Relaxed structures from a DFT study of these cases:
- HfCl4 adsorbed on a full inhibitor layer of benzoic acid (bound by PhCOOH + NH2* → C7H5O2* + NH3; 4.3 per nm²) on amorphous Si3N4 with 4.3 NH2 and 4.3 NH per nm²
- the reaction [C7H5O2]* + HfCl4 → Cl* + [C7H5O2]HfCl3 at a full inhibitor layer of benzoic acid (bound by PhCOOH + NH2* → C7H5O2* + NH3; 4.3 per nm²) on amorphous Si3N4 with 4.3 NH2 and 4.3 NH per nm²
- the reaction N-H* + HfCl4 → N-HfCl3* + HCl at a full inhibitor layer of benzoic acid (bound by PhCOOH + NH2* → C7H5O2* + NH3; 4.3 per nm²) on amorphous Si3N4 with 4.3 NH2 and 4.3 NH per nm²
- HfCl4 adsorbed on a full inhibitor layer of benzoic acid (bound by PhCOOH + NH2* → C7H5O2* + NH3; 4.3 per nm²), less one molecule per cell, on amorphous Si3N4 with 4.3 NH2 and 4.3 NH per nm²
- the reaction N-H* + HfCl4 → N-HfCl3* + HCl at a full inhibitor layer of benzoic acid (bound by PhCOOH + NH2* → C7H5O2* + NH3; 4.3 per nm²), less one molecule per cell, on amorphous Si3N4 with 4.3 NH2 and 4.3 NH per nm²
- the reaction [C7H5O2]* + HfCl4 → Cl* + [C7H5O2]HfCl3 at a full inhibitor layer of benzoic acid (bound by PhCOOH + NH2* → C7H5O2* + NH3; 4.3 per nm²), less one molecule per cell, on amorphous Si3N4 with 4.3 NH2 and 4.3 NH per nm²

They can include metastable forms and reference structures, such as a clean host or a free molecule. Learned potentials proposed many of the starting structures, and made any amorphous part.

A slab (C35Cl4H43HfN41O10Si31), relaxed in r2SCAN+rVV10 with the first 39 atoms held:
165
Lattice="10.7284 0 0 0.5929 10.8538 0 0 0 30" pbc="T T F"
H 2.188 4.547 6
H 5.754 2.33 6.18
H 10.494 4.261 6.169
H 3.997 7.335 6.398
H 6.981 8.052 6.418
H 3.483 2.948 6.589
H 6.258 10.457 6.727
H 5.228 4.859 6.786
Si 1.007 4.577 6.898
H 1.956 8.568 7.009
H 10.335 1.802 7.178
N 3.734 6.919 7.282
Si 5.192 1.868 7.478
N 3.711 2.662 7.536
N 8.811 6.255 7.483
H 2.967 10.382 7.474
N 5.474 0.144 7.553
H 8.732 0.884 7.606
H 11.187 8.916 7.608
N 0.959 6.191 7.706
Si 7.428 7.49 7.714
N 8.138 0.096 7.828
Si 4.791 5.75 7.882
Si 2.231 7.385 7.867
N 10.335 8.554 8.019
N 1.193 3.546 8.275
Si 10.277 6.88 8.401
N 3.258 10.443 8.433
Si 10.619 2.415 8.501
N 6.178 6.616 8.522
Si 6.697 0.455 8.707
N 6.376 2.136 8.839
Si 2.889 3.427 8.774
Si 9.291 9.658 8.783
Si 8.696 4.95 8.914
N 7.897 8.588 8.904
N 9.094 3.269 8.985
N 3.942 4.813 9.137
N 2.371 7.853 9.543
Si 2.271 0.805 9.605
N 0.556 1.154 9.572
Si 3.461 9.264 9.644
Si 7.482 3.038 9.848
N 9.82 5.941 9.782
N 7.265 4.74 9.874
N 3.108 2.264 9.978
N 4.97 8.66 9.99
Si 6.625 8.935 10.022
Si 6.419 6.199 10.216
N 7.118 10.541 10.326
N 9.667 10.554 10.293
Si 3.917 5.094 10.827
N 3.399 10.582 10.822
Si 10.551 0.25 10.899
Si 1.957 7.078 11.112
N 6.988 7.616 11.096
N 4.997 6.292 11.212
N 2.284 5.338 11.276
N 7.73 2.5 11.524
Si 10.008 5.756 11.457
Si 8.447 10.318 11.472
Si 3.676 2.469 11.587
Si 4.726 7.946 11.603
N 0.996 9.686 11.637
N 4.653 3.82 11.676
N 11.101 7.052 11.765
N 10.47 4.11 11.909
N 4.757 1.268 12.129
N 3.057 8.003 12.111
Si 4.409 10.701 12.226
N 10.486 1.358 12.274
Si 9.405 2.745 12.325
N 8.98 8.855 12.263
Si 1.432 4.251 12.354
N 8.616 5.984 12.391
Si 6.428 1.674 12.528
N 2.22 2.708 12.508
Si 7.95 7.518 12.476
Si 10.652 8.573 12.466
N 5.344 9.299 12.533
H 4.789 4.159 12.63
N 7.39 0.333 12.872
Si 2.177 9.329 12.891
Si 1.301 1.403 13.157
H 8.573 5.449 13.266
N 2.993 10.841 13.378
H 5.519 9.133 13.52
H 7.908 10.621 13.706
O 8.997 2.752 13.947
O 1.3 4.946 13.873
N 0.883 8.822 13.881
O 7.213 7.621 14.019
O 6.152 2.392 14.092
O 3.489 5.139 14.307
C 2.333 5.298 14.66
O 9.339 7.606 14.699
H 0.903 8.24 14.704
O 8.25 4.704 14.772
O 4.842 0.758 14.947
C 8.646 3.567 14.948
C 8.157 7.675 14.978
C 5.51 1.813 15.082
Cl 0.98 1.947 15.094
Cl 4.066 8.494 15.093
H 10.537 5.59 15.644
H 9.165 0.957 15.704
H 4.81 4.325 15.874
C 1.915 5.87 15.953
Hf 3.66 10.685 16.094
C 8.81 2.995 16.298
C 0.573 5.925 16.33
C 5.621 2.41 16.42
H 6.256 6.316 16.416
C 7.757 7.847 16.39
C 9.105 1.651 16.534
H 3.928 6.271 16.535
H 9.284 9.332 16.647
C 5.168 3.698 16.682
C 2.895 6.304 16.845
Cl 1.561 9.884 16.823
C 6.826 7.019 17.01
C 8.524 8.739 17.145
H 6.377 0.567 17.233
O 2.903 1.429 17.24
H 8.47 4.914 17.171
O 2.015 3.454 17.425
C 8.727 3.884 17.372
C 6.029 1.566 17.455
C 10.956 6.405 17.585
C 9.361 1.224 17.828
C 2.311 2.394 17.93
H 9.915 6.455 17.876
Cl 4.928 9.757 17.872
H 9.631 0.193 18.007
C 5.063 4.102 18.006
C 2.548 6.79 18.092
H 4.603 5.053 18.231
C 6.706 7.059 18.394
C 1.21 6.837 18.465
C 8.347 8.817 18.516
C 8.994 3.454 18.659
C 5.977 2.009 18.763
H 3.317 7.161 18.76
C 9.327 2.123 18.887
H 6.02 6.39 18.895
C 5.465 3.27 19.041
C 7.454 7.957 19.144
H 8.929 9.521 19.099
H 2.978 10.85 19.293
C 2.02 2.11 19.363
H 0.93 7.231 19.437
H 8.955 4.158 19.482
H 6.301 1.354 19.562
H 1.578 4.171 19.701
C 2.075 0.83 19.908
H 9.569 1.787 19.889
H 5.364 3.6 20.069
C 1.626 3.19 20.158
H 7.334 7.99 20.221
C 1.722 0.63 21.238
C 1.293 2.988 21.488
H 2.347 10.485 21.658
C 1.332 1.705 22.028
H 0.994 3.828 22.104
H 1.062 1.546 23.066

A slab (C28ClH38N41O8Si31), relaxed in r2SCAN+rVV10 with the first 39 atoms held:
147
Lattice="10.7284 0 0 0.5929 10.8538 0 0 0 30" pbc="T T F"
H 2.188 4.547 6
H 5.754 2.33 6.18
H 10.494 4.261 6.169
H 3.997 7.335 6.398
H 6.981 8.052 6.417
H 3.483 2.948 6.589
H 6.258 10.457 6.727
H 5.228 4.859 6.786
Si 1.007 4.577 6.898
H 1.956 8.568 7.009
H 10.335 1.802 7.178
N 3.734 6.919 7.282
Si 5.192 1.868 7.478
N 3.711 2.662 7.536
N 8.811 6.255 7.483
H 2.967 10.382 7.474
N 5.474 0.144 7.553
H 8.732 0.884 7.606
H 11.187 8.916 7.608
N 0.959 6.191 7.706
Si 7.428 7.49 7.714
N 8.138 0.096 7.828
Si 4.791 5.75 7.882
Si 2.231 7.385 7.867
N 10.335 8.554 8.019
N 1.193 3.546 8.275
Si 10.277 6.88 8.401
N 3.258 10.443 8.433
Si 10.619 2.415 8.501
N 6.178 6.616 8.522
Si 6.697 0.455 8.707
N 6.376 2.136 8.839
Si 2.889 3.427 8.774
Si 9.291 9.658 8.783
Si 8.696 4.95 8.914
N 7.897 8.588 8.904
N 9.094 3.269 8.985
N 3.942 4.813 9.137
N 2.371 7.853 9.543
Si 2.272 0.8 9.612
N 0.554 1.151 9.566
Si 3.477 9.262 9.636
Si 7.492 3.036 9.834
N 9.805 5.952 9.792
N 7.268 4.741 9.879
N 3.09 2.269 9.992
N 4.975 8.641 10.017
Si 6.631 8.921 10.032
Si 6.413 6.196 10.216
N 7.108 10.531 10.329
N 9.653 10.562 10.295
Si 3.915 5.093 10.828
N 3.426 10.566 10.804
Si 10.543 0.264 10.893
Si 1.951 7.074 11.11
N 7.019 7.593 11.094
N 4.997 6.29 11.227
N 2.277 5.335 11.264
N 7.77 2.484 11.476
Si 10.006 5.759 11.465
Si 8.437 10.34 11.481
Si 3.671 2.459 11.607
N 4.65 3.81 11.65
Si 4.695 7.937 11.628
N 0.972 9.674 11.589
N 11.099 7.052 11.771
N 10.482 4.114 11.891
N 3.03 8.001 12.137
N 4.757 1.263 12.155
Si 4.39 10.707 12.249
N 10.507 1.36 12.277
Si 9.423 2.742 12.285
Si 1.437 4.238 12.34
N 8.971 8.869 12.292
Si 10.64 8.583 12.438
Si 6.448 1.726 12.511
N 8.652 5.997 12.478
Si 7.952 7.522 12.486
N 2.226 2.708 12.557
H 4.877 4.133 12.588
N 5.277 9.275 12.595
Si 2.139 9.371 12.84
N 7.39 0.368 12.871
Si 1.309 1.391 13.217
N 2.956 10.836 13.303
H 8.771 5.546 13.394
H 5.62 9.149 13.536
H 7.821 10.666 13.698
O 6.201 2.707 13.874
O 8.967 2.773 13.879
O 1.336 4.926 13.875
N 0.855 8.857 13.866
O 7.143 7.694 13.981
O 3.495 5.526 14.09
C 2.364 5.481 14.528
H 0.873 8.255 14.675
C 5.573 2.121 14.922
O 5.396 0.918 14.973
C 8.774 3.501 14.969
O 8.779 4.718 14.981
O 9.16 7.587 14.965
C 7.964 7.76 15.052
H 8.727 0.79 15.214
Cl 0.9 1.84 15.184
H 6.134 4.798 15.215
H 5.644 9.198 15.507
C 1.962 6.043 15.839
H 3.481 7.55 15.779
C 5.14 3.049 15.983
C 5.526 4.39 16.013
C 8.506 1.297 16.145
H 0.372 4.638 16.15
C 8.527 2.692 16.184
C 7.304 8.093 16.334
C 2.664 7.131 16.357
C 6.138 8.852 16.405
C 0.916 5.475 16.566
H 4.037 1.491 16.941
C 4.339 2.529 17.002
C 5.145 5.187 17.082
H 5.451 6.226 17.116
C 8.214 0.579 17.295
H 8.784 10.349 17.264
C 8.277 3.361 17.384
H 8.285 4.445 17.387
H 8.873 7.133 17.419
C 7.953 7.698 17.505
C 2.304 7.663 17.586
C 5.634 9.229 17.643
H 4.756 9.86 17.69
C 0.597 5.976 17.82
H 2.828 8.526 17.977
C 3.94 3.337 18.053
C 4.352 4.666 18.098
C 1.279 7.078 18.324
H 10.537 5.507 18.399
C 7.949 1.249 18.484
C 7.987 2.64 18.531
C 7.422 8.039 18.739
H 3.301 2.938 18.832
C 6.265 8.813 18.809
H 4.037 5.305 18.915
H 1.012 7.485 19.293
H 7.709 0.683 19.377
H 7.774 3.16 19.458
H 7.916 7.717 19.648
H 5.863 9.101 19.774

A molecule (C7Cl3H5HfO2), relaxed in r2SCAN+rVV10:
18
C7Cl3H5HfO2
O 0.196 -0.483 -2.016
C 0.629 -0.303 -0.83
O 1.891 -0.506 -0.651
C -0.238 0.106 0.267
C 0.297 0.286 1.545
C -0.534 0.675 2.582
C -1.89 0.884 2.344
C -2.422 0.704 1.07
C -1.599 0.315 0.027
H 1.354 0.118 1.705
H -0.13 0.817 3.576
H -2.537 1.188 3.158
H -3.477 0.869 0.895
H -1.988 0.169 -0.972
Hf 2.197 -1.021 -2.69
Cl 4.456 -1.332 -2.199
Cl 1.546 -3.097 -3.481
Cl 2.247 0.611 -4.331

A slab (C28Cl4H40HfN42O8Si31), relaxed in r2SCAN+rVV10 with the first 39 atoms held:
154
Lattice="10.7284 0 0 0.5929 10.8538 0 0 0 30" pbc="T T F"
H 2.188 4.547 6
H 5.754 2.33 6.18
H 10.494 4.261 6.169
H 3.997 7.335 6.398
H 6.981 8.052 6.417
H 3.483 2.948 6.589
H 6.258 10.457 6.727
H 5.228 4.859 6.786
Si 1.007 4.577 6.898
H 1.956 8.568 7.009
H 10.335 1.802 7.178
N 3.734 6.919 7.282
Si 5.192 1.868 7.478
N 3.711 2.662 7.536
N 8.811 6.255 7.483
H 2.967 10.382 7.474
N 5.474 0.144 7.553
H 8.732 0.884 7.606
H 11.187 8.916 7.608
N 0.959 6.191 7.706
Si 7.428 7.49 7.714
N 8.138 0.096 7.828
Si 4.791 5.75 7.882
Si 2.231 7.385 7.867
N 10.335 8.554 8.019
N 1.193 3.546 8.275
Si 10.277 6.88 8.401
N 3.258 10.443 8.433
Si 10.619 2.415 8.501
N 6.178 6.616 8.522
Si 6.697 0.455 8.707
N 6.376 2.136 8.839
Si 2.889 3.427 8.774
Si 9.291 9.658 8.783
Si 8.696 4.95 8.914
N 7.897 8.588 8.904
N 9.094 3.269 8.985
N 3.942 4.813 9.137
N 2.371 7.853 9.543
Si 2.26 0.798 9.612
N 0.54 1.141 9.563
Si 3.48 9.263 9.636
Si 7.492 3.033 9.837
N 9.799 5.964 9.787
N 7.271 4.741 9.888
N 3.087 2.264 9.988
N 4.979 8.646 10.03
Si 6.64 8.915 10.039
Si 6.418 6.198 10.213
N 7.109 10.528 10.342
N 9.648 10.516 10.314
Si 3.929 5.093 10.83
N 3.407 10.564 10.807
Si 10.524 0.264 10.9
Si 1.959 7.074 11.11
N 7.046 7.579 11.082
N 5.004 6.295 11.234
N 2.298 5.342 11.274
N 7.755 2.466 11.467
Si 10.032 5.751 11.45
Si 8.432 10.32 11.509
Si 3.664 2.453 11.607
Si 4.696 7.946 11.638
N 0.957 9.682 11.627
N 4.647 3.804 11.656
N 10.513 4.102 11.785
N 11.103 7.06 11.754
N 4.745 1.258 12.161
N 3.03 7.995 12.155
N 10.473 1.364 12.267
Si 9.412 2.776 12.298
Si 1.433 4.216 12.292
Si 4.371 10.709 12.251
N 8.949 8.846 12.37
Si 6.438 1.714 12.49
N 2.208 2.686 12.536
N 8.727 6.008 12.522
Si 7.933 7.483 12.507
Si 10.632 8.571 12.45
H 4.845 4.115 12.606
N 5.277 9.288 12.6
N 7.401 0.377 12.889
Si 2.133 9.364 12.859
Si 1.273 1.383 13.186
H 8.57 5.283 13.221
N 2.94 10.837 13.313
H 5.474 9.171 13.586
H 7.835 10.68 13.721
O 1.285 4.865 13.843
O 6.252 2.692 13.863
N 9.02 3.311 13.884
O 6.945 7.514 13.87
N 0.856 8.813 13.891
O 3.484 5.095 14.278
H 9.837 3.577 14.422
H 8.409 2.757 14.464
C 2.326 5.166 14.632
O 0.749 1.656 14.742
H 0.924 8.15 14.65
H 4.668 7.48 14.835
O 5.502 0.927 15.041
C 5.807 2.101 14.996
C 7.38 7.836 15.105
H 6.702 4.687 15.219
H 10.644 6.229 15.328
O 8.551 7.783 15.42
C 4.944 8.079 15.696
C 1.563 1.797 15.817
O 2.549 2.493 15.807
H 11.034 10.651 15.921
C 1.889 5.636 15.966
C 6.292 8.297 15.998
C 0.622 6.19 16.149
C 5.803 2.989 16.179
C 6.325 4.282 16.151
H 2.914 8.432 16.299
C 3.961 8.593 16.529
C 0.11 0.058 16.895
H 3.752 5.106 16.866
C 1.083 1.053 17.003
C 2.781 5.552 17.034
C 6.643 8.995 17.155
C 6.375 5.028 17.323
H 6.796 6.025 17.316
H 4.898 1.455 17.356
C 5.306 2.458 17.373
C 10.997 6.707 17.389
H 7.692 9.155 17.37
Cl 9.558 3.471 17.487
H 10.02 7.159 17.508
C 4.313 9.302 17.671
C 5.655 9.492 17.99
H 10.241 9.481 17.953
C 10.991 10.257 18.038
C 1.615 1.383 18.25
H 2.362 2.168 18.305
C 2.411 6.034 18.278
H 3.538 9.701 18.314
C 5.337 3.212 18.532
C 5.881 4.495 18.51
C 1.162 6.63 18.453
H 5.93 10.042 18.882
H 3.1 5.962 19.112
C 0.781 10.596 19.283
C 1.163 0.733 19.389
H 5.912 5.086 19.419
H 0.889 7.038 19.42
H 4.951 2.804 19.459
Hf 9.473 4.124 19.689
Cl 8.612 6.25 20.034
H 11.154 10.09 20.174
H 1.562 0.999 20.36
Cl 8.142 2.632 20.833
Cl 0.786 4.012 20.762

A slab (C28Cl4H40HfN42O8Si31), relaxed in r2SCAN+rVV10 with the first 39 atoms held:
154
Lattice="10.7284 0 0 0.5929 10.8538 0 0 0 30" pbc="T T F"
H 2.188 4.547 6
H 5.754 2.33 6.18
H 10.494 4.261 6.169
H 3.997 7.335 6.398
H 6.981 8.052 6.417
H 3.483 2.948 6.589
H 6.258 10.457 6.727
H 5.228 4.859 6.786
Si 1.007 4.577 6.898
H 1.956 8.568 7.009
H 10.335 1.802 7.178
N 3.734 6.919 7.282
Si 5.192 1.868 7.478
N 3.711 2.662 7.536
N 8.811 6.255 7.483
H 2.967 10.382 7.474
N 5.474 0.144 7.553
H 8.732 0.884 7.606
H 11.187 8.916 7.608
N 0.959 6.191 7.706
Si 7.428 7.49 7.714
N 8.138 0.096 7.828
Si 4.791 5.75 7.882
Si 2.231 7.385 7.867
N 10.335 8.554 8.019
N 1.193 3.546 8.275
Si 10.277 6.88 8.401
N 3.258 10.443 8.433
Si 10.619 2.415 8.501
N 6.178 6.616 8.522
Si 6.697 0.455 8.707
N 6.376 2.136 8.839
Si 2.889 3.427 8.774
Si 9.291 9.658 8.783
Si 8.696 4.95 8.914
N 7.897 8.588 8.904
N 9.094 3.269 8.985
N 3.942 4.813 9.137
N 2.371 7.853 9.543
Si 2.257 0.797 9.613
N 0.536 1.14 9.568
Si 3.479 9.264 9.637
Si 7.492 3.033 9.835
N 9.8 5.961 9.785
N 7.272 4.741 9.888
N 3.088 2.262 9.987
N 4.978 8.646 10.026
Si 6.638 8.917 10.038
Si 6.419 6.199 10.212
N 7.109 10.528 10.344
N 9.647 10.506 10.32
Si 3.933 5.093 10.829
N 3.4 10.563 10.81
Si 10.522 0.261 10.909
Si 1.96 7.074 11.108
N 7.048 7.581 11.078
N 5.006 6.297 11.232
N 2.301 5.343 11.267
Si 10.032 5.751 11.449
N 7.757 2.462 11.461
Si 8.428 10.312 11.516
Si 3.667 2.454 11.604
N 4.656 3.801 11.647
Si 4.696 7.948 11.635
N 0.947 9.68 11.644
N 11.103 7.057 11.749
N 10.521 4.106 11.79
N 4.741 1.258 12.172
N 3.03 7.994 12.154
N 10.475 1.365 12.276
Si 9.415 2.778 12.289
Si 1.442 4.22 12.289
Si 4.36 10.71 12.257
N 8.942 8.839 12.392
Si 6.436 1.712 12.487
N 2.212 2.689 12.529
N 8.727 6.007 12.52
Si 7.922 7.475 12.511
Si 10.627 8.56 12.458
H 4.853 4.112 12.597
N 5.274 9.294 12.594
N 7.397 0.375 12.889
Si 2.126 9.354 12.869
Si 1.282 1.39 13.193
H 8.572 5.273 13.212
N 2.925 10.833 13.318
H 5.49 9.177 13.575
H 7.831 10.687 13.727
O 1.331 4.872 13.847
O 6.894 7.489 13.844
O 6.263 2.703 13.853
N 9.003 3.338 13.859
N 0.859 8.776 13.898
O 3.545 5.098 14.206
H 8.33 2.833 14.412
H 9.808 3.577 14.425
C 2.401 5.158 14.608
H 0.931 8.082 14.63
O 0.747 1.779 14.731
H 4.532 7.475 14.724
C 5.888 2.123 15.018
O 5.594 0.95 15.1
C 7.251 7.708 15.126
H 6.983 4.637 15.188
H 10.663 5.863 15.529
O 8.379 7.527 15.532
C 4.795 8.088 15.579
O 2.762 2.185 15.654
C 1.563 2.093 15.76
C 2.021 5.555 15.981
C 6.135 8.234 15.952
H 2.759 8.585 16.049
C 6.595 4.276 16.132
H 9.597 2.114 16.161
C 5.966 3.03 16.189
C 0.701 5.884 16.295
C 3.8 8.695 16.334
H 4.023 5.323 16.701
C 0.818 2.351 17.017
C 3.007 5.59 16.966
C 10.152 2.358 17.057
C 6.455 8.947 17.108
Cl 10.244 9.82 17.147
C 6.74 5.03 17.291
H 7.259 5.98 17.255
H 4.969 1.593 17.41
C 5.455 2.561 17.401
H 7.501 9.045 17.373
C 4.128 9.434 17.463
C 0.373 6.253 17.591
H 10.075 6.504 17.824
C 5.457 9.545 17.86
H 3.346 9.915 18.039
H 2.629 2.638 18.115
C 1.547 2.631 18.173
C 9.49 2.661 18.237
H 8.407 2.686 18.257
C 2.674 5.957 18.26
C 5.572 3.332 18.547
C 6.224 4.562 18.495
C 1.358 6.29 18.573
H 5.716 10.113 18.746
H 3.44 5.981 19.026
C 0.884 2.914 19.357
C 10.221 2.936 19.39
H 6.336 5.157 19.394
Hf 9.818 9.843 19.399
H 5.167 2.971 19.486
H 1.097 6.563 19.59
Cl 7.531 0.448 19.988
Cl 9.017 7.779 20.057
H 1.45 3.129 20.256
H 9.704 3.169 20.314
Cl 1.034 10.24 20.574

A slab (C28Cl4H40HfN42O8Si31), relaxed in r2SCAN+rVV10 with the first 39 atoms held:
154
Lattice="10.7284 0 0 0.5929 10.8538 0 0 0 30" pbc="T T F"
H 2.188 4.547 6
H 5.754 2.33 6.18
H 10.494 4.261 6.169
H 3.997 7.335 6.398
H 6.981 8.052 6.417
H 3.483 2.948 6.589
H 6.258 10.457 6.727
H 5.228 4.859 6.786
Si 1.007 4.577 6.898
H 1.956 8.568 7.009
H 10.335 1.802 7.178
N 3.734 6.919 7.282
Si 5.192 1.868 7.478
N 3.711 2.662 7.536
N 8.811 6.255 7.483
H 2.967 10.382 7.474
N 5.474 0.144 7.553
H 8.732 0.884 7.606
H 11.187 8.916 7.608
N 0.959 6.191 7.706
Si 7.428 7.49 7.714
N 8.138 0.096 7.828
Si 4.791 5.75 7.882
Si 2.231 7.385 7.867
N 10.335 8.554 8.019
N 1.193 3.546 8.275
Si 10.277 6.88 8.401
N 3.258 10.443 8.433
Si 10.619 2.415 8.501
N 6.178 6.616 8.522
Si 6.697 0.455 8.707
N 6.376 2.136 8.839
Si 2.889 3.427 8.774
Si 9.291 9.658 8.783
Si 8.696 4.95 8.914
N 7.897 8.588 8.904
N 9.094 3.269 8.985
N 3.942 4.813 9.137
N 2.371 7.853 9.543
Si 2.26 0.798 9.612
N 0.54 1.14 9.563
Si 3.48 9.262 9.635
Si 7.491 3.033 9.836
N 9.798 5.964 9.787
N 7.272 4.741 9.889
N 3.086 2.264 9.988
N 4.979 8.646 10.028
Si 6.639 8.916 10.038
Si 6.418 6.197 10.213
N 7.109 10.527 10.342
N 9.647 10.516 10.314
Si 3.929 5.093 10.829
N 3.406 10.563 10.807
Si 10.524 0.263 10.9
Si 1.96 7.075 11.111
N 7.045 7.58 11.082
N 5.005 6.294 11.233
N 2.298 5.343 11.274
Si 10.032 5.752 11.45
N 7.754 2.467 11.466
Si 8.431 10.321 11.509
Si 3.663 2.454 11.606
Si 4.698 7.945 11.637
N 0.957 9.682 11.628
N 4.646 3.804 11.657
N 10.512 4.103 11.783
N 11.104 7.06 11.755
N 4.744 1.259 12.161
N 3.032 7.994 12.155
N 10.472 1.365 12.265
Si 9.411 2.777 12.295
Si 1.431 4.215 12.289
Si 4.371 10.709 12.25
N 8.95 8.847 12.37
Si 6.435 1.717 12.489
N 2.207 2.687 12.535
N 8.728 6.01 12.523
Si 7.934 7.484 12.506
Si 10.633 8.571 12.452
H 4.839 4.117 12.608
N 5.278 9.288 12.6
N 7.396 0.377 12.888
Si 2.136 9.363 12.86
Si 1.272 1.383 13.183
H 8.571 5.282 13.221
N 2.941 10.837 13.314
H 5.467 9.17 13.588
H 7.816 10.68 13.717
O 1.278 4.864 13.843
O 6.247 2.697 13.861
N 9.018 3.312 13.881
O 6.947 7.512 13.87
N 0.86 8.811 13.891
O 3.476 5.073 14.286
H 9.834 3.569 14.424
H 8.399 2.762 14.457
C 2.318 5.153 14.635
O 0.746 1.657 14.737
H 0.926 8.153 14.654
H 4.666 7.449 14.828
O 5.505 0.932 15.045
C 5.806 2.107 14.996
C 7.373 7.867 15.098
H 6.689 4.699 15.212
H 10.653 6.258 15.327
O 8.544 7.851 15.415
C 4.929 8.06 15.685
C 1.554 1.764 15.819
O 2.558 2.433 15.828
H 10.957 10.681 15.877
C 1.881 5.619 15.971
C 6.273 8.315 15.983
C 6.318 4.293 16.146
C 5.804 2.997 16.178
C 0.625 6.199 16.152
H 2.892 8.362 16.292
C 3.935 8.554 16.516
C 0.031 0.062 16.858
H 3.726 5.039 16.877
C 1.04 1.017 16.991
C 2.764 5.505 17.043
C 6.606 9.035 17.132
C 6.365 5.042 17.316
H 6.78 6.043 17.306
H 7.652 9.228 17.341
H 4.91 1.461 17.361
C 5.314 2.466 17.374
C 11.004 6.711 17.395
Cl 9.568 3.482 17.46
H 10.036 7.181 17.516
C 4.271 9.279 17.655
H 10.09 9.522 17.882
C 5.608 9.51 17.966
C 10.871 10.266 17.987
C 1.571 1.308 18.248
H 2.349 2.06 18.321
C 2.398 5.984 18.29
H 3.486 9.659 18.298
C 5.344 3.223 18.532
C 5.879 4.51 18.506
C 1.161 6.605 18.464
H 5.871 10.075 18.854
H 3.08 5.887 19.127
C 0.657 10.569 19.243
C 1.079 0.662 19.372
H 5.908 5.103 19.413
H 0.892 7.009 19.434
H 4.963 2.814 19.461
Hf 9.496 4.075 19.681
Cl 8.63 6.19 20.07
H 10.996 10.072 20.124
H 1.48 0.896 20.351
Cl 8.16 2.555 20.781
Cl 0.81 3.949 20.752

A slab (C28H40N42O8Si31), relaxed in r2SCAN+rVV10 with the first 39 atoms held:
149
Lattice="10.7284 0 0 0.5929 10.8538 0 0 0 27.5" pbc="T T F"
H 2.188 4.547 6
H 5.754 2.33 6.18
H 10.494 4.261 6.169
H 3.997 7.335 6.398
H 6.981 8.052 6.417
H 3.483 2.948 6.589
H 6.258 10.457 6.727
H 5.228 4.859 6.786
Si 1.007 4.577 6.898
H 1.956 8.568 7.009
H 10.335 1.802 7.178
N 3.734 6.919 7.282
Si 5.192 1.868 7.478
N 3.711 2.662 7.536
N 8.811 6.255 7.483
H 2.967 10.382 7.474
N 5.474 0.144 7.553
H 8.732 0.884 7.605
H 11.187 8.916 7.608
N 0.959 6.191 7.706
Si 7.428 7.49 7.714
N 8.138 0.096 7.828
Si 4.791 5.75 7.882
Si 2.231 7.385 7.867
N 10.335 8.554 8.019
N 1.193 3.546 8.275
Si 10.277 6.88 8.401
N 3.258 10.443 8.433
Si 10.619 2.415 8.501
N 6.178 6.616 8.522
Si 6.697 0.455 8.707
N 6.376 2.136 8.839
Si 2.889 3.427 8.774
Si 9.291 9.658 8.783
Si 8.696 4.95 8.914
N 7.897 8.588 8.904
N 9.094 3.269 8.985
N 3.942 4.813 9.137
N 2.371 7.853 9.543
Si 2.259 0.797 9.612
N 0.538 1.138 9.562
Si 3.48 9.263 9.636
Si 7.492 3.032 9.836
N 9.799 5.963 9.786
N 7.272 4.74 9.888
N 3.085 2.264 9.989
N 4.979 8.647 10.03
Si 6.64 8.916 10.038
Si 6.419 6.198 10.213
N 7.109 10.528 10.344
N 9.647 10.512 10.316
Si 3.929 5.094 10.829
N 3.404 10.563 10.808
Si 10.523 0.261 10.901
Si 1.959 7.075 11.11
N 7.048 7.58 11.08
N 5.005 6.296 11.233
N 2.297 5.344 11.272
Si 10.032 5.751 11.449
N 7.757 2.464 11.463
Si 8.429 10.319 11.513
Si 3.663 2.455 11.607
Si 4.695 7.946 11.637
N 0.953 9.682 11.636
N 4.648 3.804 11.653
N 10.515 4.105 11.789
N 11.103 7.059 11.752
N 4.743 1.259 12.162
N 3.03 7.995 12.154
N 10.475 1.364 12.263
Si 9.414 2.776 12.293
Si 1.435 4.222 12.296
Si 4.369 10.709 12.252
N 8.948 8.846 12.378
Si 6.435 1.718 12.487
N 2.208 2.691 12.538
N 8.727 6.007 12.52
Si 7.931 7.481 12.507
Si 10.631 8.567 12.455
H 4.849 4.117 12.602
N 5.275 9.288 12.603
N 7.392 0.377 12.892
Si 2.133 9.36 12.862
Si 1.274 1.386 13.182
H 8.572 5.283 13.22
N 2.937 10.837 13.314
H 5.453 9.163 13.592
H 7.812 10.679 13.72
O 6.257 2.713 13.845
O 1.29 4.875 13.849
N 9.025 3.3 13.884
O 6.939 7.505 13.865
N 0.861 8.795 13.896
O 3.49 5.135 14.251
H 9.847 3.552 14.42
H 8.427 2.722 14.456
C 2.338 5.176 14.63
H 0.939 8.107 14.633
O 0.745 1.667 14.736
H 4.654 7.416 14.851
C 5.817 2.156 14.997
O 5.478 0.993 15.073
C 7.359 7.829 15.105
H 6.956 4.638 15.169
O 8.522 7.755 15.443
H 10.621 6.083 15.451
C 4.918 8.064 15.68
C 1.552 1.847 15.807
O 2.547 2.53 15.778
H 11.192 10.565 15.939
C 1.921 5.584 15.991
C 6.263 8.32 15.971
C 6.53 4.301 16.106
C 5.874 3.069 16.161
C 0.623 6.032 16.25
H 2.882 8.407 16.269
C 3.926 8.605 16.485
H 3.855 5.16 16.795
C 0.213 0.042 16.914
C 1.069 1.14 17.015
C 2.858 5.516 17.021
C 6.601 9.092 17.085
H 7.188 6.008 17.227
C 6.656 5.065 17.26
H 7.647 9.286 17.287
H 4.805 1.671 17.369
C 5.318 2.625 17.362
C 11.005 6.432 17.533
C 4.265 9.389 17.582
H 10.001 6.798 17.719
C 5.603 9.624 17.886
H 10.52 9.341 17.981
C 11.161 10.211 18.063
H 3.482 9.814 18.2
C 1.531 1.562 18.262
H 2.195 2.419 18.307
C 2.498 5.891 18.305
C 5.424 3.404 18.502
C 6.103 4.619 18.455
C 1.211 6.356 18.562
H 5.867 10.237 18.739
H 3.227 5.83 19.106
C 0.884 10.638 19.308
C 1.131 0.892 19.407
H 4.984 3.063 19.433
H 6.201 5.222 19.351
H 0.936 6.659 19.566
H 0.583 10.106 20.203
H 1.473 1.226 20.38
